Relaxed structures: InAs/In0.5625Al0.4375As on In0.5625Al0.4375As(001)

Each layer is strained to the substrate's lattice, and an alloy is one quasirandom cell.

Bulk InAs, strained in its (001) plane (InAs), relaxed in r2SCAN+rVV10:
{"group": "I-4m2", "cell": {"a": 4.173, "c": 6.289}, "sites": [["As", "2d", 0, 0.5, 0.75], ["In", "2a", 0, 0, 0]]}

A superlattice of the two layers (11 Al, 48 As and 37 In atoms), relaxed in r2SCAN:
96
Lattice="8.3467 0 0 0 8.3467 0 0 0 36.5285" pbc="T T T"
In 8.332 8.325 0.75
In 4.188 4.197 0.805
In 8.331 4.196 0.79
In 4.188 8.325 0.805
As 2.072 8.345 2.337
As 2.082 4.176 2.351
As 6.264 4.193 2.386
As 6.275 8.328 2.371
In 2.083 2.082 3.921
In 6.265 2.083 3.929
In 2.082 6.265 3.927
In 6.265 6.265 3.967
As 0.003 2.086 5.507
As 4.171 2.085 5.501
As 0.011 6.262 5.523
As 4.162 6.263 5.516
In 0.003 0.005 7.089
In 4.17 0.004 7.087
In 0.003 4.17 7.087
In 4.17 4.17 7.085
As 2.086 0.002 8.665
As 6.261 0.001 8.66
As 2.085 4.173 8.666
As 6.261 4.174 8.661
In 2.082 2.086 10.238
In 6.264 2.086 10.237
In 2.082 6.262 10.239
In 6.264 6.262 10.238
As 0.001 2.078 11.821
As 4.172 2.087 11.801
As 0 6.269 11.826
As 4.173 6.261 11.807
In 0.003 0.004 13.42
In 4.17 0.004 13.376
In 0.004 4.17 13.386
In 4.17 4.17 13.375
As 6.255 4.16 14.945
As 2.11 0.003 14.985
As 6.236 0.013 14.97
As 2.092 4.17 14.96
In 2.117 6.249 16.545
In 6.233 6.249 16.506
In 2.115 2.097 16.556
In 6.232 2.098 16.552
As 8.329 6.276 18.047
As 8.346 2.066 18.085
As 4.175 2.176 18.188
As 4.195 6.168 18.151
Al 4.192 4.188 19.609
In 8.325 4.187 19.598
In 4.193 8.33 19.653
In 8.323 8.328 19.658
As 2.181 4.266 21.028
As 6.163 4.171 21.109
As 2.086 8.256 21.202
As 6.257 0.003 21.281
Al 6.244 2.14 22.549
Al 2.101 6.203 22.537
Al 6.245 6.207 22.534
In 2.1 2.143 22.581
As 8.342 6.141 23.877
As 4.176 6.152 23.9
As 4.294 2.185 24.028
As 8.227 2.193 24.003
Al 4.207 4.208 25.414
Al 8.312 4.206 25.409
In 4.21 8.304 25.415
In 8.303 8.304 25.415
As 2.087 4.179 26.706
As 6.258 4.291 26.824
As 2.093 0.004 26.92
As 6.246 8.243 27.04
In 2.11 2.158 28.391
In 6.242 2.154 28.391
In 2.109 6.199 28.39
Al 6.244 6.203 28.389
As 8.238 6.225 29.8
As 0.003 2.106 29.923
As 4.289 6.131 29.888
As 4.177 2.207 30.01
Al 4.212 4.209 31.435
In 4.213 8.306 31.386
In 8.304 8.299 31.396
In 8.307 4.208 31.453
As 2.19 4.297 32.846
As 2.088 8.228 32.906
As 6.154 4.178 32.975
As 6.254 8.345 33.035
In 2.107 2.104 34.306
Al 2.107 6.246 34.338
Al 6.239 2.101 34.35
Al 6.24 6.249 34.354
As 8.255 2.107 35.747
As 0.004 6.24 35.666
As 4.169 6.262 35.713
As 4.266 2.087 35.794
